Relaxed structures: MoS2 on PtSe2

In the stack, the two sheets are strained by up to about 3% to share a cell.

The stack (Mo4Pt3S8Se6), relaxed in r2SCAN+rVV10:
21
Lattice="6.3689 0 0 -3.1845 5.5157 0 0 0 23.1686" pbc="T T F"
Se -1.06 1.839 6.994
Se 2.123 3.678 6.994
Se -1.062 5.515 6.995
Pt 0 0 8.327
Pt 3.185 1.839 8.323
Pt 0 3.677 8.327
Se 4.242 0.004 9.658
Se 1.068 1.838 9.654
Se 4.244 3.674 9.659
S 0.305 2.01 13.066
S 3.494 2.007 13.056
S -1.279 4.769 13.059
S 1.905 4.764 13.061
Mo 0.31 0.17 14.613
Mo 3.495 0.17 14.613
Mo -1.283 2.929 14.613
Mo 1.902 2.927 14.613
S 0.309 2.008 16.167
S 3.494 2.008 16.165
S -1.283 4.766 16.166
S 1.902 4.766 16.166
